Relaxed structures from a DFT study of the aqueous equilibrium [VO(C2HO4)(OH)(H2O)2]⁺ ⇌ [VO(C2O4)(OH)(H2O)2] + H⁺; ligand, in any protonation state: oxalate

They can include metastable forms and fragments. Learned potentials proposed many of the starting structures.

A dissolved species (2 C, 8 H, 9 O and 1 V atoms, charge +1, singlet), relaxed in B3LYP-D4 in a continuum of water:
20
pbc="F F F"
V 0.928 0.056 1.292
O -0.38 -0.352 -0.721
C -1.186 0.074 -1.522
O -1.597 -0.638 -2.541
C -1.829 1.489 -1.454
O -2.614 1.802 -2.328
O -1.495 2.265 -0.467
O 1.296 -1.945 0.632
O 0.197 1.506 1.335
O 1.945 0.017 2.505
O 2.269 0.592 -0.156
O -0.684 -0.915 2.078
H 1.893 0.933 -0.987
H -2.244 -0.12 -3.069
H -0.83 1.887 0.2
H 0.968 -2.16 -0.258
H 2.213 -2.263 0.683
H 2.942 -0.068 -0.401
H -1.275 -0.397 2.652
H -0.517 -1.763 2.527

A dissolved species (2 C, 6 H, 8 O and 1 V atoms, charge +1, singlet), relaxed in B3LYP-D4 in a continuum of water:
17
pbc="F F F"
V -1.184 0.197 0.523
O 0.059 -1.112 0.185
C 1.227 -1.63 0.46
O 1.433 -2.498 1.275
C 2.366 -1.039 -0.413
O 2.213 -0.043 -1.097
O 3.475 -1.726 -0.312
O -2.625 -0.776 0.416
O -0.9 0.575 2.002
O -2.424 1.814 0.169
O -0.02 1.325 -0.684
H 4.18 -1.333 -0.865
H -3.205 -0.927 1.187
H -2.034 2.706 0.166
H -2.996 1.752 -0.618
H -0.388 1.84 -1.422
H 0.823 0.874 -0.973

A dissolved species (2 C, 8 H, 9 O and 1 V atoms, charge +1, singlet), relaxed in B3LYP-D4 in a continuum of water:
20
pbc="F F F"
V 0.261 -1.554 0.822
O -0.598 0.497 -0.193
C -0.561 1.217 -1.168
O -1.484 2.082 -1.506
C 0.64 1.199 -2.142
O 1.69 0.673 -1.836
O 0.387 1.795 -3.28
O -1.753 -1.734 1.192
O 0.156 -2.214 -0.637
O 0.772 -2.688 1.822
O 2.022 -0.621 0.469
O 0.144 -0.013 2.383
H -2.222 2.072 -0.862
H 1.167 1.761 -3.872
H -2.346 -1.431 0.482
H -2.094 -1.358 2.022
H 1.988 -0.085 -0.37
H 2.326 -0.033 1.181
H -0.083 -0.331 3.272
H -0.413 0.766 2.221

A dissolved species (2 C, 8 H, 9 O and 1 V atoms, charge +1, singlet), relaxed in B3LYP-D4 in a continuum of water:
20
pbc="F F F"
V -1.067 -0.676 1.295
O 0.62 0.507 -0.174
C 0.812 1.173 -1.164
O 1.852 1.942 -1.386
C -0.188 1.197 -2.349
O -1.146 0.453 -2.366
O 0.045 2.047 -3.319
O -1.631 -1.382 -0.511
O -1.901 -1.668 2.225
O -1.893 0.696 1.198
O 0.26 0.094 2.664
O 0.621 -2 0.955
H -1.457 -0.738 -1.253
H -0.095 0.778 3.257
H 2.482 1.928 -0.636
H 0.857 2.573 -3.176
H -1.249 -2.238 -0.769
H 0.911 -2.532 1.715
H 0.741 -0.541 3.224
H 1.425 -1.613 0.569

A dissolved species (2 C, 6 H, 8 O and 1 V atoms, charge +1, singlet), relaxed in B3LYP-D4 in a continuum of water:
17
pbc="F F F"
V 0.154 0.01 -0.69
O -0.567 3.082 1.69
C -0.606 2.131 0.951
O 0.416 1.533 0.382
C -1.926 1.408 0.529
O -1.635 0.41 -0.274
O -3.022 1.738 0.906
O -0.373 -1.817 -1.306
O 2.122 -0.393 -0.582
O 0.294 0.557 -2.139
O 0.213 -1.172 1.173
H -0.847 -2.44 -0.726
H -0.654 -1.971 -2.226
H 2.574 -0.485 0.277
H 2.74 0.016 -1.213
H 0.314 -0.665 1.995
H 0.802 -1.941 1.253

A dissolved species (2 C, 6 H, 8 O and 1 V atoms, charge +1, singlet), relaxed in B3LYP-D4 in a continuum of water:
17
pbc="F F F"
V 0.389 -1.088 -0.029
O 0.163 0.718 1.069
C 0.761 1.685 0.588
O 0.817 2.867 1.092
C 1.498 1.439 -0.745
O 1.338 0.198 -1.1
O 2.109 2.298 -1.336
O 0.285 -2.322 -1.265
O -1.543 -0.208 -0.871
O 1.527 -1.65 0.879
O -1.058 -1.729 1.213
H 0.318 2.939 1.934
H -0.291 -2.204 -2.045
H -1.605 0.754 -0.99
H -1.928 -0.597 -1.673
H -0.859 -1.813 2.163
H -1.922 -1.287 1.116

A dissolved species (2 C, 8 H, 9 O and 1 V atoms, charge +1, singlet), relaxed in B3LYP-D4 in a continuum of water:
20
pbc="F F F"
V 0.816 -0.976 0.439
O -2.639 0.516 -3.065
C -2.096 0.302 -2.008
O -2.287 0.989 -0.891
C -1.053 -0.837 -1.84
O -0.721 -1.065 -0.599
O -0.643 -1.425 -2.815
O -0.473 0.596 1.442
O 0.347 -2.077 1.723
O 2.199 -0.155 1.765
O 1.851 -1.827 -0.365
O 1.326 0.715 -0.67
H -2.938 1.704 -1.034
H -0.062 1.375 1.848
H -1.153 0.928 0.826
H -0.273 -1.713 2.387
H 2.546 0.73 1.558
H 1.931 -0.137 2.701
H 1.106 1.603 -0.342
H 2.216 0.756 -1.06

A dissolved species (2 C, 8 H, 9 O and 1 V atoms, charge +1, singlet), relaxed in B3LYP-D4 in a continuum of water:
20
pbc="F F F"
V 0.749 -1.005 0.437
O -2.45 0.603 -3.181
C -1.86 0.422 -2.145
O -1.571 1.357 -1.248
C -1.349 -0.988 -1.733
O -0.801 -1.042 -0.551
O -1.518 -1.927 -2.476
O -0.527 0.539 1.59
O 0.321 -2.066 1.774
O 2.258 -0.159 1.605
O 1.723 -1.926 -0.365
O 1.215 0.698 -0.689
H -1.91 2.227 -1.541
H -0.103 1.197 2.164
H -1.084 1.044 0.974
H -0.276 -1.659 2.433
H 2.174 0.782 1.838
H 2.44 -0.633 2.435
H 0.51 1.368 -0.759
H 2.058 1.166 -0.562

A dissolved species (2 C, 6 H, 8 O and 1 V atoms, charge +1, singlet), relaxed in B3LYP-D4 in a continuum of water:
17
pbc="F F F"
V -0.935 -1.05 -0.638
O 2.293 -0.129 1.035
C 2.087 0.993 0.613
O 2.796 2.026 0.989
C 0.959 1.318 -0.406
O 0.338 0.279 -0.877
O 0.749 2.472 -0.717
O -0.958 -1.852 -1.969
O -2.27 0.441 -0.949
O 0.498 -1.956 0.421
O -2.145 -1.832 0.356
H 2.475 2.842 0.55
H -1.964 1.353 -1.102
H -3.099 0.473 -0.442
H 1.247 -1.352 0.704
H 0.236 -2.521 1.168
H -2.306 -1.505 1.264

A dissolved species with 12 outer waters (2 C, 32 H, 21 O and 1 V atoms, charge +1, singlet), relaxed in B3LYP-D4 in a continuum of water:
56
pbc="F F F"
V 0.627 0.563 1.531
O -0.547 0.601 -0.538
C -1.31 1.189 -1.273
O -1.614 0.733 -2.466
C -1.995 2.537 -0.939
O -2.691 3.057 -1.793
O -1.779 3.057 0.231
O 1.384 -1.141 0.424
O -0.255 1.886 1.904
O 1.553 0.275 2.799
O 1.975 1.55 0.424
O -0.865 -0.734 1.904
H 1.699 1.918 -0.494
H -2.229 1.359 -2.905
H -1.17 2.521 0.856
H 0.917 -1.485 -0.383
H 1.61 -1.925 0.988
H 2.816 1.045 0.278
H -1.711 -0.301 2.26
H -0.614 -1.506 2.511
O 3.987 -0.224 0.072
H 3.216 -0.805 -0.091
H 4.538 -0.269 -0.725
O -3.087 0.423 2.591
H -3.685 -0.151 3.093
H -3.461 0.456 1.669
O -2.178 -1.943 -0.317
H -1.688 -1.61 0.466
H -2.569 -2.785 -0.037
O 3.45 4.001 -2.798
H 4.296 3.529 -2.854
H 3.316 4.364 -3.687
O 0.135 -2.087 -1.778
H -0.773 -2.116 -1.389
H 0.36 -3.001 -2.005
O -3.711 0.401 -0.013
H -3.359 -0.479 -0.258
H -4.578 0.501 -0.468
O 1.376 2.395 -1.923
H 1.391 1.551 -2.438
H 2.117 2.942 -2.275
O -0.119 -2.691 3.441
H 0.745 -2.949 3.035
H -0.685 -3.475 3.37
O -6.138 0.864 -1.262
H -6.037 1.037 -2.211
H -6.784 0.142 -1.214
O 1.409 -0.038 -3.221
H 0.93 -0.741 -2.727
H 2.317 -0.364 -3.298
O 4.055 -1.143 2.76
H 4.278 -0.854 1.85
H 3.293 -0.573 2.984
O 2.235 -3.073 2.121
H 2.598 -3.914 1.806
H 3.006 -2.52 2.411

A dissolved species with 12 outer waters (2 C, 32 H, 21 O and 1 V atoms, charge +1, singlet), relaxed in B3LYP-D4 in a continuum of water:
56
pbc="F F F"
V -0.849 0.218 1.519
O -1.893 -0.429 -0.419
C -2.599 -0.122 -1.368
O -2.547 -0.779 -2.481
C -3.598 1.065 -1.277
O -4.192 1.456 -2.261
O -3.758 1.597 -0.094
O 0.692 -0.885 0.378
O -2.287 0.866 1.928
O 0.127 0.485 2.764
O -0.235 1.732 0.39
O -1.318 -1.694 2
H -0.339 1.68 -0.618
H -3.148 -0.483 -3.275
H -3.192 1.212 0.651
H 0.47 -1.267 -0.504
H 1.595 -0.485 0.331
H 0.698 2.071 0.581
H -0.517 -2.137 2.388
H -1.541 -2.308 1.22
O 0.912 3.868 -3.014
H 1.505 4.152 -2.271
H 1.505 3.697 -3.761
O 3.199 0.107 0.745
H 4.008 -0.218 0.322
H 3.197 -0.247 1.671
O 2.162 2.61 0.928
H 2.088 2.77 1.9
H 2.684 1.777 0.835
O -1.612 -3.468 0.102
H -1.075 -4.188 0.498
H -1.067 -3.126 -0.64
O 2.427 4.643 -0.878
H 2.407 3.92 -0.204
H 3.365 4.784 -1.073
O -0.468 1.697 -2.193
H 0.06 2.467 -2.537
H -0.053 0.906 -2.571
O 0.044 -5.33 1.421
H 0.587 -5.936 0.892
H -0.4 -5.895 2.073
O 1.58 2.809 3.601
H 1.017 2.013 3.528
H 2.278 2.563 4.228
O -0.057 -2.21 -1.905
H -0.757 -1.795 -2.44
H 0.542 -2.646 -2.529
O 2.685 -0.738 3.291
H 1.857 -0.219 3.259
H 2.366 -1.652 3.162
O -3.937 -0.251 -4.532
H -3.373 -0.162 -5.318
H -4.316 0.632 -4.384
O 1.078 -2.906 2.35
H 1.154 -2.402 1.514
H 0.837 -3.819 2.077

A dissolved species with 12 outer waters (2 C, 30 H, 20 O and 1 V atoms, charge +1, singlet), relaxed in B3LYP-D4 in a continuum of water:
53
pbc="F F F"
V 1.515 -0.168 0.257
O 1.041 1.718 0.987
C 1.943 2.577 0.953
O 1.827 3.773 1.352
C 3.278 2.083 0.357
O 3.167 0.848 -0.021
O 4.266 2.786 0.269
O 1.915 -1.46 -0.803
O 0.842 0.89 -1.611
O 1.799 -0.776 1.694
O -0.461 -0.414 0.4
H 0.798 3.975 1.728
H 1.947 -1.441 -1.857
H 0.313 1.731 -1.484
H 0.253 0.308 -2.126
H -0.749 -1.249 0.926
H -0.891 -0.518 -0.502
O -0.651 3.07 -1.297
H -1.278 3.092 -2.057
H -1.191 2.826 -0.516
O -1.291 -0.981 -2.038
H -2.231 -0.959 -2.271
H -1.067 -1.926 -1.875
O -0.275 -3.391 -1.017
H -0.752 -3.306 -0.163
H 0.566 -2.926 -0.85
O -0.461 4.181 2.131
H -1.008 3.408 1.821
H -0.506 4.174 3.101
O -1.843 2.106 1.073
H -2.786 1.935 1.215
H -1.408 1.231 1.012
O -1.183 -2.597 1.525
H -2.046 -2.572 2.007
H -0.49 -2.878 2.173
O -2.308 3.086 -3.522
H -2.979 2.385 -3.493
H -2.82 3.904 -3.623
O 0.949 -3.114 3.153
H 1.446 -3.915 2.926
H 1.459 -2.382 2.757
O 0.384 -3.714 -3.742
H -0.349 -3.561 -4.358
H -0.032 -3.766 -2.858
O -3.588 -2.521 2.83
H -4.344 -2.58 2.224
H -3.724 -1.686 3.306
O 3.046 1.145 3.602
H 2.587 0.492 3.046
H 2.353 1.779 3.843
O 2.001 -1.581 -3.308
H 1.628 -0.789 -3.728
H 1.39 -2.329 -3.55

A dissolved species (2 C, 5 H, 8 O and 1 V atoms, singlet), relaxed in B3LYP-D4 in a continuum of water:
16
pbc="F F F"
V -0.274 0.842 0.39
O -1.82 -0.115 -0.24
C -1.915 -1.403 -0.057
O -2.843 -2.104 -0.405
C -0.66 -1.954 0.679
O 0.181 -1 0.93
O -0.528 -3.131 0.959
O 0.841 0.03 -1.473
O -0.527 2.219 -0.7
O -0.783 1.43 1.751
O 1.681 1.261 0.872
H 1.321 -0.805 -1.351
H -0.391 2.105 -1.659
H 1.896 1.283 1.821
H 1.45 0.614 -1.954
H 2.37 0.73 0.436

A dissolved species (2 C, 3 H, 7 O and 1 V atoms, singlet), relaxed in B3LYP-D4 in a continuum of water:
13
pbc="F F F"
V -0.048 0.806 -0.135
O -0.275 -3.16 -0.551
C -0.43 -1.98 -0.324
O 0.437 -1.027 -0.545
C -1.733 -1.394 0.292
O -1.633 -0.094 0.406
O -2.686 -2.068 0.613
O 0.077 1.88 1.242
O -0.53 1.586 -1.397
O 1.982 0.965 -0.435
H -0.101 2.836 1.155
H 2.472 1.526 0.193
H 2.468 0.124 -0.514

A dissolved species (2 C, 5 H, 8 O and 1 V atoms, singlet), relaxed in B3LYP-D4 in a continuum of water:
16
pbc="F F F"
V -1.256 0.247 -0.165
O 0.612 -1.154 0.135
C 1.432 -0.954 -0.748
O 2.551 -1.615 -0.844
C 1.141 0.132 -1.809
O 0.019 0.722 -1.617
O 1.953 0.342 -2.699
O 0.188 1.364 1.139
O -2.05 -0.96 -0.872
O -2.202 1.539 -0.26
O -1.715 -0.485 1.712
H 3.063 -1.299 -1.619
H -0.201 2.108 1.626
H 0.714 0.867 1.786
H -2.539 -0.997 1.78
H -1.711 0.143 2.455

A dissolved species (2 C, 7 H, 9 O and 1 V atoms, singlet), relaxed in B3LYP-D4 in a continuum of water:
19
pbc="F F F"
V 1.155 -0.686 -0.7
O -2.437 -0.494 1.584
C -1.344 -0.013 1.256
O -0.752 -0.127 0.15
C -0.654 0.86 2.356
O 0.401 1.452 2.211
O -1.328 0.916 3.483
O -0.1 -2.101 -1.556
O 2.31 -0.901 -1.799
O 0.155 0.74 -2.192
O 1.586 -1.536 0.591
O 1.815 1.103 0.018
H -2.143 0.376 3.367
H -0.105 -2.121 -2.528
H -1.024 -1.972 -1.275
H 0.285 0.506 -3.124
H -0.804 0.833 -2.072
H 1.302 1.334 0.846
H 1.682 1.832 -0.612

A dissolved species with 12 outer waters (2 C, 29 H, 20 O and 1 V atoms, singlet), relaxed in B3LYP-D4 in a continuum of water:
52
pbc="F F F"
V -1.194 -0.256 -0.005
O -2.275 -1.579 -0.966
C -2.029 -2.846 -0.839
O -2.635 -3.751 -1.386
C -0.832 -3.092 0.117
O -0.363 -2 0.587
O -0.403 -4.221 0.362
O 0.302 -0.611 -1.656
O -1.695 1.08 -1.015
O -2.103 -0.03 1.263
O 0.436 0.536 0.845
H 0.919 -1.386 -1.658
H -1.415 1.288 -1.982
H 0.272 0.877 1.787
H 0.814 0.151 -2.009
H 1.274 -0.041 0.876
O 1.981 -2.742 -1.834
H 2.214 -3.084 -0.941
H 2.823 -2.466 -2.226
O -1.82 3.397 2.626
H -1.685 4.246 3.074
H -1.683 3.585 1.664
O -0.918 -0.968 4.27
H -0.628 -0.083 3.959
H -0.772 -0.951 5.227
O 1.592 1.623 -2.661
H 1.666 2.204 -1.866
H 2.463 1.611 -3.083
O -1.381 3.691 -0.086
H -0.399 3.623 -0.119
H -1.661 2.782 -0.33
O 2.298 -3.583 0.796
H 2.908 -4.281 1.077
H 1.393 -3.963 0.845
O -1.284 -6.714 -0.596
H -0.701 -7.32 -0.116
H -1.019 -5.821 -0.287
O -0.048 1.474 3.212
H -0.692 2.223 3.06
H 0.733 1.871 3.628
O -1.803 4.446 -2.758
H -1.665 4.326 -1.79
H -1.175 5.137 -3.019
O 2.626 -0.84 0.997
H 3.071 -0.625 1.831
H 2.509 -1.819 1.007
O -1.05 1.859 -3.375
H -1.298 2.81 -3.269
H -0.069 1.844 -3.32
O 1.301 2.95 -0.292
H 2.027 3.331 0.224
H 1.074 2.104 0.155

A dissolved species with 12 outer waters (2 C, 29 H, 20 O and 1 V atoms, singlet), relaxed in B3LYP-D4 in a continuum of water:
52
pbc="F F F"
V -1.391 0.564 -0.925
O -2.701 -0.061 -2.224
C -2.968 -1.328 -2.313
O -3.732 -1.844 -3.11
C -2.185 -2.146 -1.25
O -1.439 -1.397 -0.52
O -2.308 -3.363 -1.155
O 0.042 -0.376 -2.472
O -1.011 2.06 -1.768
O -2.385 1.049 0.202
O 0.205 0.558 0.246
H 0.765 -0.948 -2.103
H -0.393 2.072 -2.562
H 0.24 -0.107 1.029
H 0.485 0.288 -3.036
H 1.139 0.645 -0.13
O 0.246 2.785 1.988
H 0.11 2.033 1.371
H -0.645 3.026 2.286
O 2.678 0.849 -0.559
H 3.241 0.962 0.223
H 2.725 1.709 -1.052
O -3.981 -1.01 1.648
H -3.526 -0.307 1.154
H -3.248 -1.53 2.049
O 2.154 -1.752 -1.489
H 2.538 -0.906 -1.179
H 1.948 -2.248 -0.662
O 1.54 -3.058 0.888
H 1.282 -2.311 1.482
H 2.297 -3.486 1.315
O 2.494 3.195 -1.888
H 1.81 3.673 -1.344
H 3.224 3.816 -2.03
O 0.412 -0.99 2.262
H -0.428 -1.425 2.558
H 0.701 -0.365 2.973
O 0.402 4.203 -0.493
H -0.233 3.589 -0.916
H 0.443 3.878 0.432
O 1.148 1.007 3.964
H 2.103 1.101 4.106
H 0.908 1.73 3.339
O -0.946 -4.338 1.096
H -1.41 -4.063 0.274
H -0.032 -3.99 0.989
O -1.845 -2.418 2.776
H -1.566 -3.194 2.216
H -1.986 -2.769 3.668
O 0.836 2 -3.66
H 0.701 2.437 -4.514
H 1.542 2.503 -3.182

A dissolved species with 12 outer waters (2 C, 29 H, 20 O and 1 V atoms, singlet), relaxed in B3LYP-D4 in a continuum of water:
52
pbc="F F F"
V -0.282 -0.287 -1.772
O 1.669 -1.236 -1.066
C 2.658 -0.761 -1.619
O 3.858 -1.078 -1.259
C 2.393 0.236 -2.786
O 1.141 0.444 -2.964
O 3.303 0.731 -3.442
O 0.707 1.227 -0.418
O -0.614 -1.647 -2.559
O -1.481 0.751 -2.151
O -0.892 -0.936 -0.006
H 4.651 -0.621 -1.761
H 0.452 2.169 -0.591
H 0.602 1.126 0.554
H -1.348 -1.858 0.036
H -1.446 -0.299 0.537
O -4.058 -0.39 -2.042
H -4.669 0.36 -2.099
H -3.164 0.01 -2.106
O 0.307 1.135 2.39
H -0.659 1.036 2.247
H 0.646 0.214 2.47
O 0.87 3.836 2.117
H 0.793 2.868 2.274
H 1.818 4.028 2.185
O -2.047 -3.185 0.261
H -1.757 -3.387 1.183
H -2.983 -2.867 0.312
O -2.567 2.66 -0.509
H -3.423 2.998 -0.814
H -2.254 2.039 -1.208
O 0.969 -1.554 2.081
H 1.916 -1.747 1.879
H 0.542 -1.396 1.216
O 3.631 -2.086 1.52
H 3.834 -1.758 0.624
H 4.238 -1.604 2.103
O -0.031 3.853 -0.521
H -0.988 3.647 -0.467
H 0.264 3.959 0.414
O -4.521 -2.026 0.122
H -4.71 -1.473 0.895
H -4.359 -1.389 -0.618
O 5.776 0.006 -2.498
H 5.179 0.546 -3.058
H 6.266 0.638 -1.948
O -2.282 0.79 1.436
H -3.11 0.462 1.817
H -2.526 1.514 0.805
O -0.838 -3.558 2.718
H -0.141 -2.87 2.589
H -1.337 -3.267 3.496

A dissolved species with 12 outer waters (2 C, 29 H, 20 O and 1 V atoms, singlet), relaxed in B3LYP-D4 in a continuum of water:
52
pbc="F F F"
V 0.256 0.572 -0.546
O 2.183 -0.607 -0.221
C 2.965 -0.525 -1.167
O 4.07 -1.188 -1.204
C 2.548 0.428 -2.325
O 1.411 0.983 -2.102
O 3.249 0.609 -3.312
O 1.589 2.032 0.446
O -0.393 -0.818 -1.089
O -0.868 1.705 -0.78
O -0.108 0.149 1.401
H 4.668 -1.058 -2.039
H 1.112 2.472 1.182
H 2.42 1.683 0.871
H -0.933 -0.416 1.554
H -0.212 0.981 1.952
O -3.471 0.609 0.018
H -3.15 -0.079 0.645
H -2.653 1.072 -0.254
O 3.741 1.082 1.775
H 3.249 0.387 2.278
H 4.041 1.716 2.444
O -1.928 3.791 0.941
H -2.847 3.488 1.135
H -1.628 3.214 0.211
O -3.409 -3.593 -1.766
H -4.282 -3.688 -1.355
H -3.339 -2.633 -2.004
O -2.93 -0.951 -2.305
H -3.36 -0.427 -1.597
H -1.991 -0.939 -2.023
O -0.183 2.527 2.528
H -0.166 2.768 3.466
H -0.892 3.07 2.087
O 5.551 -0.922 -3.259
H 6.398 -0.494 -3.055
H 4.993 -0.224 -3.658
O 2.122 -0.839 2.905
H 1.882 -0.701 3.834
H 1.323 -0.587 2.397
O -2.268 -1.3 1.664
H -2.024 -2.126 1.159
H -2.531 -1.579 2.554
O -4.459 2.757 1.415
H -4.209 1.913 0.965
H -4.575 2.521 2.348
O 1.117 -2.514 -2.813
H 1.656 -3.062 -2.224
H 0.584 -1.964 -2.204
O -1.365 -3.254 0.073
H -0.855 -2.566 -0.398
H -2.099 -3.474 -0.551
